Relaxed point defects in CaO3 (Aea2)

Each is one defect in a periodic cell, named by the atoms that it adds and removes. Nearby atoms may have rearranged, and its site needn't be the most stable one. Unless it was free, the lattice is the bulk crystal's, which may come from another functional.

One Ca vacancy (Ca15O48, charge -2), loosely relaxed in r2SCAN:
63
Lattice="5.6564 6.08 -5.6068 5.6564 -6.08 -5.6068 -5.6564 6.08 -5.6068" pbc="T T T"
Ca 2.911 6.116 -14.057
O 5.657 6.076 -14.145
O 4.919 5.172 -13.26
O 3.609 8.246 -13.334
O 5.702 3.054 -11.399
O 2.822 6.085 -11.391
Ca 5.66 0 -11.2
Ca 2.814 3.053 -11.225
Ca 5.654 6.076 -11.164
Ca 2.81 9.134 -11.223
O 2.319 0.945 -10.504
O 7.668 0.97 -10.498
O 4.911 2.182 -10.548
O 6.443 3.947 -10.515
O 0.815 4.014 -10.515
O 3.573 5.195 -10.517
O 2.079 6.984 -10.516
O 0.759 9.86 -10.488
O 5.633 6.088 -8.702
O 5.658 -0.003 -8.598
O 2.785 3.003 -8.6
O -0.003 6.081 -8.591
O 2.82 9.116 -8.593
Ca 2.745 -0.03 -8.453
Ca 5.676 -3.031 -8.393
Ca 0.048 3.024 -8.43
Ca 5.65 3.028 -8.393
Ca -2.882 6.057 -8.352
Ca 2.885 6.102 -8.353
Ca -0.047 9.132 -8.427
O 4.912 5.15 -7.861
O 2.049 -2.165 -7.723
O 7.758 -2.109 -7.738
O 4.873 -0.875 -7.731
O 0.738 0.9 -7.652
O 6.437 0.871 -7.727
O 3.557 2.111 -7.743
O 2.102 3.945 -7.718
O -0.741 5.171 -7.724
O 0.739 6.988 -7.724
O -2.102 8.216 -7.717
O 3.601 8.257 -7.716
O 5.711 -3.002 -5.761
O 2.835 -0.005 -5.783
O -0.046 3.024 -5.794
O 5.597 2.999 -5.76
O 2.656 6.05 -5.761
O -2.656 6.108 -5.76
Ca 2.84 -3.054 -5.603
Ca 5.663 -0.003 -5.614
Ca 2.843 3.026 -5.617
O 4.893 -3.788 -4.885
O 3.583 -0.902 -4.912
O 2.083 0.885 -4.91
O -0.787 2.133 -4.909
O 4.84 2.062 -4.905
O 0.745 3.894 -4.941
O -2.008 5.107 -4.893
O 3.334 5.135 -4.891
O 2.836 -3.035 -2.987
O 2.866 3.075 -2.99
O 0.742 0.921 -2.265
O 2.057 -2.171 -2.113

One Ca vacancy (Ca15O48, charge -1, atomic moments summing to 0.9 μB), relaxed in r2SCAN:
63
Lattice="5.6564 6.08 -5.6068 5.6564 -6.08 -5.6068 -5.6564 6.08 -5.6068" pbc="T T T"
O 5.657 6.078 -14.142
Ca 2.914 6.109 -14.047
O 4.921 5.174 -13.261
O 3.606 8.25 -13.333
O 5.686 3.053 -11.391
O 2.814 6.089 -11.383
Ca 5.656 -0.001 -11.194
Ca 2.837 3.069 -11.223
Ca 5.656 6.077 -11.17
Ca 2.812 9.126 -11.218
O 2.283 0.947 -10.515
O 7.7 0.941 -10.516
O 4.918 2.165 -10.537
O 6.429 3.94 -10.507
O 0.798 3.991 -10.534
O 3.57 5.209 -10.505
O 2.067 6.986 -10.514
O 0.748 9.894 -10.513
O 5.648 6.085 -8.653
O 5.657 -0.002 -8.601
O 2.793 3.01 -8.599
O 0.001 6.079 -8.582
O 2.82 9.114 -8.593
Ca 5.676 -3.026 -8.385
Ca 2.744 -0.029 -8.441
Ca 0.041 3.011 -8.441
Ca 5.641 3.028 -8.384
Ca -2.845 6.056 -8.363
Ca 2.849 6.104 -8.36
Ca -0.043 9.145 -8.44
O 4.907 5.174 -7.844
O 2.052 -2.17 -7.723
O 7.761 -2.108 -7.737
O 4.876 -0.872 -7.736
O 0.735 0.901 -7.653
O 6.435 0.87 -7.734
O 3.552 2.11 -7.741
O 2.099 3.94 -7.72
O -0.728 5.165 -7.717
O 0.73 6.992 -7.715
O -2.098 8.221 -7.721
O 3.596 8.248 -7.722
O 5.687 -3.011 -5.776
O 2.839 -0.01 -5.777
O -0.028 3.024 -5.785
O 5.626 3.007 -5.775
O 2.717 6.042 -5.76
O -2.721 6.113 -5.763
Ca 2.845 -3.043 -5.606
Ca 5.656 -0.003 -5.616
Ca 2.821 3.006 -5.614
O 4.907 -3.819 -4.908
O 3.591 -0.905 -4.91
O 2.084 0.87 -4.899
O -0.774 2.14 -4.902
O 4.859 2.085 -4.927
O 0.739 3.913 -4.931
O -2.043 5.139 -4.911
O 3.37 5.129 -4.905
O 2.833 -3.036 -2.986
O 2.856 3.069 -2.99
O 0.751 0.908 -2.245
O 2.061 -2.165 -2.116

One O vacancy (Ca16O47, charge -2), relaxed in r2SCAN:
63
Lattice="5.6564 6.08 -5.6068 5.6564 -6.08 -5.6068 -5.6564 6.08 -5.6068" pbc="T T T"
Ca 5.578 3.133 -13.97
Ca 2.885 6.093 -14.017
O 4.946 5.287 -13.247
O 5.619 3.004 -11.388
O 2.808 6.068 -11.383
Ca 0.316 0.137 -11.167
Ca 8.37 3.01 -11.24
Ca 2.695 2.864 -11.108
Ca 5.56 6.059 -11.149
O 7.645 0.801 -10.567
O 0.628 3.972 -10.637
O 2.119 7.065 -10.571
O 4.884 2.086 -10.533
O 6.332 3.915 -10.501
O 3.464 5.136 -10.466
O 0.738 10.013 -10.509
O 3.58 -0.919 -10.341
O 1.646 1.37 -9.902
O 8.444 2.946 -8.717
O 0.208 6 -8.7
O 5.667 0.011 -8.6
Ca 0.235 2.65 -8.63
O 2.794 9.086 -8.615
O 3.134 3.182 -8.473
Ca 5.603 -2.974 -8.431
Ca 2.642 0.039 -8.448
Ca 5.575 3.008 -8.394
Ca -2.738 5.963 -8.361
Ca 2.79 6.099 -8.375
O 7.655 3.827 -7.875
O -0.543 5.016 -7.947
O 2.038 -2.18 -7.751
O 0.295 0.319 -7.765
O -2.009 2.17 -7.838
O 7.746 -2.153 -7.73
O 4.857 -0.829 -7.73
O 6.445 0.893 -7.729
O 2.13 3.914 -7.722
O 4.971 5.262 -7.682
O 0.702 7 -7.742
O -2.092 8.18 -7.707
O 3.569 8.221 -7.735
O 3.563 2.08 -7.612
O -2.594 5.615 -6.055
O 5.597 -3.047 -5.902
O 2.758 0.027 -5.813
O -0.024 3.056 -5.821
O 2.816 6.031 -5.801
O 5.576 3.079 -5.746
Ca -2.776 3.22 -5.709
Ca -0.181 5.984 -5.696
Ca 5.653 0.044 -5.622
Ca 2.864 3.105 -5.557
O 4.751 -3.915 -5.09
O 3.536 -0.884 -4.981
O 2.044 0.921 -4.91
O 4.885 2.149 -4.856
O -0.783 2.173 -4.947
O 0.767 3.923 -4.946
O 3.709 5.28 -4.923
O 0.047 0.034 -2.995
O 2.932 3.09 -2.967
O 0.837 0.966 -2.193

One O vacancy (Ca16O47, charge -4), loosely relaxed in r2SCAN:
63
Lattice="5.6564 6.08 -5.6068 5.6564 -6.08 -5.6068 -5.6564 6.08 -5.6068" pbc="T T T"
Ca 5.595 3.072 -14.034
Ca 2.992 6.491 -14.019
O 4.876 5.118 -13.453
O 7.701 3.865 -13.37
O 2.19 4.004 -13.261
Ca 5.34 6.331 -11.554
O 5.664 3.052 -11.458
O 2.548 5.982 -11.34
Ca 8.279 3.081 -11.178
Ca -0.027 6.124 -11.184
Ca 2.727 2.931 -11.078
Ca 0.358 0.068 -10.965
O 7.629 0.793 -10.678
O 6.157 4.176 -10.687
O 4.93 2.149 -10.553
O 0.603 3.981 -10.567
O 0.795 9.862 -10.574
O 3.457 5.2 -10.503
O 2.078 7.103 -10.531
O 1.719 1.441 -9.85
O 7.913 2.703 -8.982
O 0.203 5.987 -8.682
Ca 0.162 2.622 -8.58
O 2.857 9.068 -8.586
O 0.28 -0.065 -8.451
Ca 2.694 0.01 -8.468
O 5.584 -0.003 -8.541
O 3.184 3.243 -8.482
Ca 5.706 3.057 -8.437
Ca 2.884 6.138 -8.363
Ca 5.734 -2.94 -8.278
Ca -2.861 5.906 -8.345
O 7.791 3.742 -7.925
O -0.598 5.044 -7.924
O 2.129 3.939 -7.757
O 4.795 -0.875 -7.673
O 6.359 0.846 -7.662
O 0.74 6.965 -7.729
O -2.118 8.149 -7.718
O 3.631 8.245 -7.662
O 3.602 2.131 -7.644
O 4.998 5.248 -7.624
O -1.391 1.781 -7.212
O -2.704 5.61 -6.052
O 2.798 0.074 -5.894
O 5.602 -3.048 -5.84
O 5.547 3.009 -5.785
Ca -2.598 3.102 -5.849
O 2.813 5.98 -5.846
Ca -0.191 6.008 -5.684
O 0.067 3.144 -5.61
Ca 2.835 3.173 -5.569
O 4.727 -3.911 -5.056
O 1.923 0.946 -5.136
O 3.49 -0.809 -4.957
O 4.799 2.128 -4.873
O 3.699 5.304 -4.905
O 0.848 4.083 -4.784
O -2.087 5.123 -4.785
O -0.615 2.26 -4.665
O 0.093 0.039 -2.905
O 2.824 3.048 -2.941
O 0.836 0.965 -2.048

One interstitial Ca atom (Ca17O48, charge +2), loosely relaxed in r2SCAN:
65
Lattice="5.6564 6.08 -5.6068 5.6564 -6.08 -5.6068 -5.6564 6.08 -5.6068" pbc="T T T"
O 3.033 3.233 -14.187
Ca 5.639 3.048 -13.952
Ca 2.896 6.131 -13.995
O 4.95 5.198 -13.307
O 5.642 3.048 -11.46
O 2.879 6.129 -11.36
Ca 2.783 9.104 -11.304
Ca 5.716 0.041 -11.155
Ca 8.467 3.037 -11.212
Ca 2.809 3.058 -11.215
Ca 5.558 6.054 -11.158
Ca 0.051 6.211 -11.158
O 0.688 3.966 -10.738
O 2.087 0.829 -10.642
O 4.882 2.166 -10.593
O 6.394 3.934 -10.59
O 7.744 0.929 -10.483
O 3.529 5.167 -10.485
O 2.127 7.022 -10.49
O 0.779 9.988 -10.44
O 3.637 -0.921 -10.342
Ca 4.575 -2.092 -8.661
Ca -0.018 3.049 -8.598
O 2.705 3.064 -8.643
O 2.59 8.942 -8.579
O -0.014 0.095 -8.511
O 5.605 0.331 -8.493
Ca 5.638 3.048 -8.464
O 5.676 5.764 -8.494
O -0.025 5.999 -8.51
Ca 2.526 0.266 -8.401
Ca -2.566 5.829 -8.397
Ca 2.727 6.043 -8.385
O 2.217 -2.054 -7.77
O 7.734 -2.097 -7.754
O -1.983 2.168 -7.754
O 3.535 2.229 -7.799
O 1.948 3.928 -7.753
O -2.246 8.151 -7.773
O 3.544 8.188 -7.756
O 6.57 1.02 -7.667
O 4.707 5.077 -7.67
O 0.67 6.974 -7.699
O 4.638 -0.228 -7.555
O 0.572 1.059 -7.576
O -0.612 5.036 -7.574
O 5.626 -3.027 -6.012
O 2.734 6.043 -5.751
O 2.671 0.107 -5.725
O 5.639 3.047 -5.701
Ca 2.839 3.072 -5.702
O -2.689 5.993 -5.724
O -0.016 3.047 -5.592
Ca 5.566 5.962 -5.55
O 4.928 -3.952 -5.126
O 3.537 -0.817 -5.03
O 3.492 5.152 -4.885
O 4.842 2.187 -4.833
O 1.984 0.931 -4.739
O -0.787 2.181 -4.689
O 0.751 3.915 -4.688
Ca 1.051 2.105 -3.062
O 2.912 -3.047 -3.032
O 2.084 -2.214 -2.184
O 0.979 0.25 -1.946

One interstitial Ca atom (Ca17O48, charge +1, atomic moments summing to 0.9 μB), loosely relaxed in r2SCAN:
65
Lattice="5.6564 6.08 -5.6068 5.6564 -6.08 -5.6068 -5.6564 6.08 -5.6068" pbc="T T T"
O 3.035 3.308 -14.219
Ca 2.86 6.166 -14.009
Ca 5.673 3.063 -13.945
O 4.921 5.214 -13.34
O 5.666 3.078 -11.427
O 2.847 6.178 -11.361
Ca 8.416 3.019 -11.17
Ca 2.855 3.103 -11.248
Ca 5.581 6.08 -11.213
Ca 5.533 -0.033 -11.081
Ca 0.052 6.228 -11.127
O 1.958 0.995 -10.788
O 0.696 3.961 -10.754
O 4.908 2.211 -10.552
O 6.394 3.99 -10.557
O 7.655 0.884 -10.492
O 3.524 5.221 -10.497
O 2.125 7.085 -10.482
O 0.763 9.997 -10.471
O 3.785 -1.155 -10.132
Ca 2.626 0.164 -8.661
O 2.725 3.075 -8.687
O -0.007 0.06 -8.576
Ca 0.025 3.002 -8.608
Ca 4.679 -2.158 -8.501
O 5.601 0.293 -8.455
O 5.589 5.718 -8.522
O -0.039 5.993 -8.488
O 2.588 8.941 -8.521
Ca 5.625 3.072 -8.433
Ca 2.666 6.067 -8.38
Ca -2.57 5.816 -8.328
O 3.511 2.178 -7.865
O 7.708 -2.062 -7.778
O 1.966 3.92 -7.778
O -2.231 8.22 -7.814
O 2.184 -2.068 -7.707
O 0.685 0.978 -7.676
O 6.548 1.045 -7.658
O -1.939 2.154 -7.708
O 4.625 5.066 -7.66
O 3.488 8.151 -7.673
O -0.602 4.984 -7.587
O 0.61 6.97 -7.64
O 4.628 -0.208 -7.495
O 5.582 -3.007 -6.01
O -2.724 6.403 -5.945
O 2.705 6.044 -5.759
O 2.756 0.073 -5.706
O 5.602 3.047 -5.7
Ca 2.868 3.055 -5.748
O 0.015 2.965 -5.582
Ca -2.755 3.139 -5.606
Ca 5.532 5.977 -5.589
O 4.898 -3.936 -5.117
O 3.57 -0.86 -4.963
O 3.472 5.159 -4.89
O 2.016 0.887 -4.752
O 4.832 2.193 -4.8
O 0.827 3.836 -4.733
O -0.726 2.109 -4.639
Ca 1.136 2.085 -3.115
O 2.938 -3.076 -2.99
O 2.097 -2.25 -2.149
O 0.91 0.213 -2.009

One interstitial O atom (Ca16O49, charge -2), relaxed in r2SCAN:
65
Lattice="5.6564 6.08 -5.6068 5.6564 -6.08 -5.6068 -5.6564 6.08 -5.6068" pbc="T T T"
O 5.38 6.212 -14.11
Ca 2.925 6.063 -13.994
O 3.681 2.32 -13.282
O 4.916 5.103 -13.276
O 3.577 8.276 -13.251
O 2.872 6.157 -11.37
O 5.72 3.074 -11.264
Ca 5.799 0.136 -11.216
Ca 2.882 3.138 -11.19
Ca 5.667 6.008 -11.175
O 0.647 9.853 -10.863
O 2.18 1.025 -10.635
O -0.67 2.088 -10.473
O 0.701 3.984 -10.544
O 3.579 5.25 -10.466
O 2.124 7.081 -10.537
O 7.837 0.912 -10.448
O 4.912 2.2 -10.421
O 6.463 3.923 -10.342
O 2.503 3.071 -8.713
Ca 0.14 9.206 -8.658
O 5.713 -0.005 -8.639
O 0.166 6.082 -8.575
Ca 2.734 -0.093 -8.527
Ca -2.672 6.275 -8.483
Ca 5.663 -3.024 -8.389
Ca 0.002 3.074 -8.368
Ca 2.851 6.143 -8.392
Ca 5.635 2.98 -8.137
O 3.332 2.157 -7.966
O 4.895 -0.85 -7.776
O 6.55 0.824 -7.787
O 7.693 -2.095 -7.676
O 0.673 0.89 -7.709
O 2.023 4.045 -7.731
O 4.903 5.213 -7.715
O -0.663 5.263 -7.705
O 0.809 7.088 -7.734
O 3.673 8.184 -7.611
O 2.189 -2.188 -7.485
O 4.808 2.094 -6.048
O -2.731 6.181 -5.871
O 5.605 -3.023 -5.767
O 2.688 -0.041 -5.794
O 0.012 3.063 -5.773
O 2.855 6.084 -5.767
Ca 2.819 2.963 -5.653
Ca 5.639 0.095 -5.625
Ca -2.798 3.254 -5.551
Ca -5.514 5.991 -5.576
Ca 2.899 -3.035 -5.469
O 3.607 5.149 -4.954
O -1.852 5.388 -5.02
O 3.545 -0.862 -4.949
O 1.96 0.88 -4.925
O -0.737 2.159 -4.91
O 0.745 3.976 -4.905
O 4.596 1.882 -4.593
O -4.235 4.586 -4.272
O 2.957 -2.949 -2.965
O -0.015 0.039 -2.978
O 2.83 3.116 -2.942
O -2.752 3.043 -2.822
O 2.17 -2.021 -2.168
O 0.806 0.889 -2.124

One interstitial O atom (Ca16O49, charge -4), loosely relaxed in r2SCAN:
65
Lattice="5.6564 6.08 -5.6068 5.6564 -6.08 -5.6068 -5.6564 6.08 -5.6068" pbc="T T T"
O 6.972 4.606 -15.409
Ca 3.223 6.324 -14.25
O 5.536 6.127 -13.836
O 3.612 2.27 -13.3
O 4.993 5.015 -13.055
O 3.539 8.321 -13.019
O 5.707 3.058 -11.285
Ca 2.629 3.241 -11.297
O 2.851 6.109 -11.333
Ca 5.682 0.169 -11.221
Ca 0.026 0.009 -11.138
Ca 5.692 5.895 -11.005
O 0.577 9.892 -10.814
O 3.713 -0.688 -10.576
O 7.733 0.861 -10.637
O 2.129 1.056 -10.645
O 4.75 2.287 -10.502
O 2.077 7.025 -10.508
O 0.675 4.051 -10.358
O 3.558 5.207 -10.414
O 6.563 3.745 -10.324
O -0.995 1.605 -9.983
O 5.644 0.258 -8.728
O 2.453 2.995 -8.728
Ca 0.07 9.167 -8.62
Ca 2.595 -0.088 -8.498
O 0.06 6.061 -8.549
Ca -0.077 2.923 -8.423
O -2.722 3.094 -8.431
Ca 2.772 6.072 -8.382
Ca -2.7 6.175 -8.414
Ca 5.729 -2.887 -8.331
Ca 5.627 2.873 -8.188
O 7.883 -1.941 -7.958
O 4.827 -0.671 -7.962
O 3.329 2.117 -7.988
O 6.701 0.775 -7.869
O 1.974 3.959 -7.74
O -0.694 5.196 -7.653
O 4.902 5.178 -7.729
O 0.746 7.06 -7.724
O 3.736 8.12 -7.712
O 2.257 -2.256 -7.438
O 0.731 0.885 -7.387
O 5.821 -2.458 -6.078
O 4.866 2.034 -6.106
O 2.806 6.024 -5.899
O -2.802 6.175 -5.852
O 2.666 -0.087 -5.711
Ca 5.662 -0.053 -5.738
Ca 2.829 2.874 -5.678
O -0.07 3.085 -5.728
Ca 3.262 -3.178 -5.448
Ca -2.872 3.232 -5.433
O 3.521 5.058 -5.084
O 3.54 -0.899 -4.888
O 0.748 3.979 -4.916
O 1.974 0.854 -4.819
O -0.744 2.169 -4.809
O 4.68 1.769 -4.658
O 3.025 3.172 -3.083
O 0.025 -0.006 -2.964
O -2.722 3.02 -2.839
O 2.082 -2.052 -2.097
O 0.785 0.899 -2.107

One interstitial O atom (Ca16O49, charge -1, atomic moments summing to 0.9 μB), loosely relaxed in r2SCAN:
65
Lattice="5.6564 6.08 -5.6068 5.6564 -6.08 -5.6068 -5.6564 6.08 -5.6068" pbc="T T T"
Ca 5.808 3.128 -14.068
O 5.43 6.218 -14.106
Ca 2.932 6.091 -14.001
O 3.656 2.285 -13.318
O 3.575 8.293 -13.256
O 4.923 5.148 -13.25
O 2.878 6.143 -11.374
O 5.739 3.082 -11.332
Ca 5.791 0.116 -11.227
Ca 2.875 3.121 -11.213
Ca 0.076 6.111 -11.243
O 0.554 9.74 -10.708
O 2.164 1 -10.623
O 7.83 0.936 -10.47
O -0.674 2.076 -10.476
O 4.929 2.208 -10.496
O 0.719 3.948 -10.543
O 3.598 5.237 -10.484
O 2.136 7.063 -10.526
O 6.47 3.941 -10.408
O 1.395 10.63 -9.957
O 2.54 3.088 -8.717
O 5.703 0.028 -8.628
O 0.112 6.08 -8.592
O 5.635 6.1 -8.576
Ca 2.757 -0.066 -8.517
Ca 5.667 -3.011 -8.374
Ca 0.004 3.072 -8.378
Ca 2.88 6.138 -8.397
Ca -2.732 6.205 -8.414
Ca 5.641 2.976 -8.28
O 3.365 2.178 -7.975
O 4.907 -0.833 -7.761
O 6.548 0.852 -7.778
O 7.71 -2.085 -7.695
O 0.704 0.911 -7.697
O 2.025 4.049 -7.74
O -0.686 5.242 -7.712
O 4.916 5.171 -7.711
O 0.809 7.041 -7.747
O 3.656 8.208 -7.619
O 2.193 -2.15 -7.496
O 4.75 2.027 -6.033
O -2.725 6.178 -5.861
O 5.612 -3.045 -5.769
O 2.736 -0.003 -5.776
O 0.009 3.067 -5.762
O 2.849 6.099 -5.775
Ca 2.763 3.055 -5.664
Ca 0.03 -0.023 -5.553
Ca -5.552 5.985 -5.572
Ca 2.928 -3.01 -5.472
Ca -2.808 3.204 -5.542
O -1.874 5.363 -5.007
O 3.595 -0.812 -4.932
O 2.038 0.925 -4.902
O -0.738 2.164 -4.895
O 0.724 3.991 -4.891
O 3.596 5.166 -4.95
O 4.665 1.944 -4.66
O 2.822 3.114 -2.966
O 2.882 -2.966 -2.947
O -2.764 3.061 -2.831
O 2.1 -2.053 -2.125
O 0.769 0.887 -2.106

One interstitial O atom (Ca16O49, charge -3, atomic moments summing to 0.9 μB), loosely relaxed in r2SCAN:
65
Lattice="5.6564 6.08 -5.6068 5.6564 -6.08 -5.6068 -5.6564 6.08 -5.6068" pbc="T T T"
Ca 3.242 6.354 -14.243
O 5.016 5.144 -13.135
O 3.508 8.361 -13.016
O 5.709 3.067 -11.309
Ca 2.671 3.203 -11.275
O 2.88 6.077 -11.347
Ca 5.624 0.133 -11.207
Ca 5.683 5.997 -11.019
O 0.48 9.521 -10.666
O 7.719 0.811 -10.649
O 2.123 1.022 -10.584
O 3.67 -0.737 -10.498
O 4.802 2.279 -10.491
O 2.098 6.986 -10.524
O 6.548 3.815 -10.379
O 0.72 3.996 -10.354
O 3.6 5.181 -10.433
O -0.914 7.739 -10.26
O 1.148 10.688 -10.148
O -1.094 1.698 -9.946
O 5.624 0.257 -8.705
O 2.512 3.024 -8.716
O -0.014 6.053 -8.529
Ca 2.641 -0.05 -8.444
Ca -0.104 2.981 -8.425
O -2.812 3.122 -8.399
Ca -2.73 6.132 -8.403
Ca 2.789 6.071 -8.402
Ca 0.029 9.149 -8.437
Ca 5.771 -2.869 -8.318
O 0.198 -0.024 -8.302
Ca 5.645 2.909 -8.25
O 7.962 -1.928 -7.964
O 3.382 2.168 -7.956
O 4.845 -0.693 -7.919
O 6.68 0.802 -7.861
O 1.972 3.976 -7.747
O 4.918 5.193 -7.705
O 0.735 7.013 -7.714
O 3.692 8.185 -7.733
O -2.06 8.301 -7.687
O -0.736 5.175 -7.619
O 2.145 -2.23 -7.529
O 0.725 0.997 -7.405
O 5.923 -2.556 -6.078
O 4.706 1.865 -6.021
O 2.883 6.052 -5.903
Ca 5.762 -0.163 -5.766
O -2.717 6.219 -5.797
O 2.674 -0.085 -5.735
Ca 2.75 2.957 -5.694
O 0.002 3.075 -5.714
Ca 5.595 -5.853 -5.582
Ca 3.135 -3.162 -5.473
Ca -2.891 3.189 -5.41
O 3.59 5.077 -5.085
O 3.564 -0.897 -4.936
O 0.759 4.016 -4.895
O 2.04 0.868 -4.826
O -0.72 2.198 -4.798
O 3.066 3.158 -3.084
O 0.023 -0.004 -2.971
O -2.778 3.046 -2.886
O 0.781 0.925 -2.14
O 2.007 -2.033 -2.03

Ca in place of one O atom (Ca17O47, charge +2), loosely relaxed in r2SCAN:
64
Lattice="5.6564 6.08 -5.6068 5.6564 -6.08 -5.6068 -5.6564 6.08 -5.6068" pbc="T T T"
Ca 5.64 3.208 -14.008
Ca 2.986 6.131 -13.945
O 5.262 5.556 -13.129
Ca 2.712 2.951 -11.286
Ca 8.56 2.955 -11.299
O 5.642 3.077 -11.273
O 2.929 5.975 -11.289
Ca 5.683 0.139 -11.16
Ca 0.061 -0.027 -11.059
O 0.767 4.089 -10.797
Ca 5.468 5.634 -10.828
O 0.788 9.904 -10.622
O 2.117 0.877 -10.471
O 7.808 0.896 -10.489
O -0.651 2.223 -10.541
O 4.799 2.218 -10.456
O 2.141 6.924 -10.526
O 6.573 3.728 -10.349
O 3.385 4.962 -10.336
Ca -0.432 3.881 -8.904
Ca 2.93 -0.269 -8.551
O 0.515 -0.092 -8.634
O 5.719 0.032 -8.613
O 2.37 2.811 -8.572
O -2.625 2.993 -8.6
O 5.579 6.014 -8.485
O -0.046 6.299 -8.534
Ca 5.622 2.943 -8.314
Ca 2.785 6.032 -8.312
O 2.158 -2.284 -7.763
O 7.795 -2.096 -7.791
O 5.008 -0.894 -7.75
O -3.466 3.81 -7.75
O 3.687 8.125 -7.78
O -2.068 8.228 -7.768
O 6.511 0.897 -7.747
O 3.168 1.991 -7.663
O -1.731 2.194 -7.737
O 1.687 3.786 -7.711
O 0.824 7.115 -7.717
O 4.889 5.077 -7.611
O -0.926 5.593 -7.6
Ca 0.667 1.602 -7.227
O 5.689 -3.02 -5.916
O 3.003 -0.055 -5.848
O 5.57 2.978 -5.798
O -2.912 6.059 -5.821
Ca 5.656 0.159 -5.689
O -0.178 3.201 -5.745
O 2.913 6.069 -5.72
Ca -2.725 2.98 -5.601
Ca 2.901 3.168 -5.506
O 1.941 0.777 -5.242
O -2.049 5.171 -5.062
O -0.56 1.964 -5.041
O 0.727 3.96 -4.911
O 3.582 -0.917 -4.826
O 4.846 2.148 -4.843
O 3.652 5.204 -4.806
O -2.693 2.962 -3.031
O 2.961 3.131 -3.028
Ca 2.654 0.077 -2.815
Ca 0.041 3.043 -2.822
O 0.638 0.884 -2.048

Ca in place of one O atom (Ca17O47, charge -2, atomic moments summing to 1.7 μB), loosely relaxed in r2SCAN:
64
Lattice="5.6564 6.08 -5.6068 5.6564 -6.08 -5.6068 -5.6564 6.08 -5.6068" pbc="T T T"
Ca 5.396 6.261 -14.698
Ca 5.584 3.168 -13.923
O 3.738 7.865 -13.625
O 4.521 5.003 -13.161
Ca 5.585 6.133 -11.452
O 5.875 2.95 -11.375
O 2.689 6.139 -11.38
O 2.917 0.145 -11.32
Ca 2.919 3.123 -11.276
Ca 5.648 0.03 -11.186
Ca 8.531 2.911 -11.104
Ca 2.501 9.335 -11.058
O -0.63 2.005 -10.558
O 6.469 3.998 -10.561
O 2.08 1.015 -10.507
O 4.976 2.188 -10.508
O 0.755 3.904 -10.533
O 3.464 5.293 -10.492
O 1.963 7.066 -10.518
O 3.632 -0.779 -10.441
O 7.725 0.778 -10.411
O 0.926 10.585 -9.9
O 5.591 6.129 -8.853
O -2.395 2.881 -8.7
O 2.866 3.095 -8.608
O 0.068 6.117 -8.554
O 5.684 -0.022 -8.542
O 2.791 9.158 -8.454
Ca 5.801 3.124 -8.409
Ca 2.705 6.142 -8.438
Ca 8.213 -0.316 -8.296
Ca 2.816 0.065 -8.326
Ca 0.112 3.083 -8.304
O 4.77 5.248 -8.026
O 3.707 2.24 -7.793
O -2.129 8.116 -7.771
O 7.509 -2.424 -7.739
O 4.922 -0.912 -7.679
O 6.35 0.932 -7.665
O 2.172 4.005 -7.697
O -0.685 5.224 -7.694
O 0.712 7.078 -7.671
O 3.522 8.166 -7.656
O 0.976 1.108 -7.598
O 2.149 -2.126 -7.494
O -3.905 4.255 -7.327
Ca 6.044 5.625 -6.157
O 5.719 -3.132 -5.793
O 2.935 -0.02 -5.758
O 5.621 2.981 -5.761
O -0.193 3.222 -5.823
O 2.818 6.055 -5.762
Ca 2.8 2.948 -5.659
Ca 5.604 0.025 -5.555
O -0.938 2.256 -5.044
O 3.701 5.191 -4.991
O 3.63 -0.988 -4.905
O 2.122 0.8 -4.881
O 4.861 2.177 -4.876
O 0.722 3.93 -4.92
O 2.747 2.914 -3.013
Ca -0.201 2.991 -2.89
Ca 2.814 -0.167 -2.806
O 0.716 0.928 -2.383

Ca in place of one O atom (Ca17O47, charge -3, atomic moments summing to 0.9 μB), loosely relaxed in r2SCAN:
64
Lattice="5.6564 6.08 -5.6068 5.6564 -6.08 -5.6068 -5.6564 6.08 -5.6068" pbc="T T T"
O 6.674 4.711 -15.325
Ca 5.294 6.28 -14.652
O 8.434 3.057 -14.003
Ca 5.645 3.222 -13.918
O 3.705 7.856 -13.599
O 4.468 4.978 -13.087
O 2.738 6.164 -11.36
O 5.927 2.953 -11.35
Ca 2.984 3.204 -11.321
Ca 5.659 0.015 -11.187
Ca 8.575 2.92 -11.046
Ca 2.36 9.334 -11.002
O 2.192 1.083 -10.641
O 0.742 3.973 -10.576
O -0.585 2.022 -10.516
O 4.997 2.195 -10.514
O 6.488 4.006 -10.515
O 3.505 5.326 -10.453
O 1.95 7.04 -10.504
O 7.749 0.762 -10.407
O -0.732 8.344 -10.391
O 5.583 6.135 -8.805
O -2.386 2.894 -8.68
O 2.789 3.052 -8.661
O 5.697 -0.13 -8.615
O 0.099 6.13 -8.553
Ca 2.658 -0.06 -8.469
Ca 5.753 3.082 -8.35
Ca -2.846 5.933 -8.386
Ca 2.687 6.126 -8.422
Ca 8.185 -0.359 -8.292
Ca 0.124 3.081 -8.308
O 4.758 5.239 -7.999
O 3.623 2.141 -7.912
O 6.33 0.869 -7.763
O -2.097 8.146 -7.804
O 7.486 -2.45 -7.731
O 4.846 -0.924 -7.745
O 2.187 3.981 -7.692
O -0.665 5.23 -7.712
O 0.716 7.096 -7.652
O 0.928 1.1 -7.591
O 3.535 8.132 -7.64
O 2.183 -2.166 -7.394
O -3.887 4.243 -7.341
Ca 6.05 5.525 -6.093
O 5.625 2.894 -5.957
O 5.661 -3.069 -5.785
Ca -0.065 0.08 -5.813
O -0.185 3.208 -5.831
O 2.841 6.044 -5.76
O -2.669 6.237 -5.818
O 2.911 0.009 -5.748
Ca 2.927 2.91 -5.689
Ca 5.53 0.198 -5.614
O -0.979 2.292 -5.037
O 3.702 5.159 -4.985
O 3.635 -0.937 -4.894
O 2.103 0.832 -4.862
O 0.767 3.885 -4.946
O -2.008 5.27 -4.931
O 2.738 2.921 -3.026
Ca -0.202 2.968 -2.892
O 0.701 0.91 -2.305
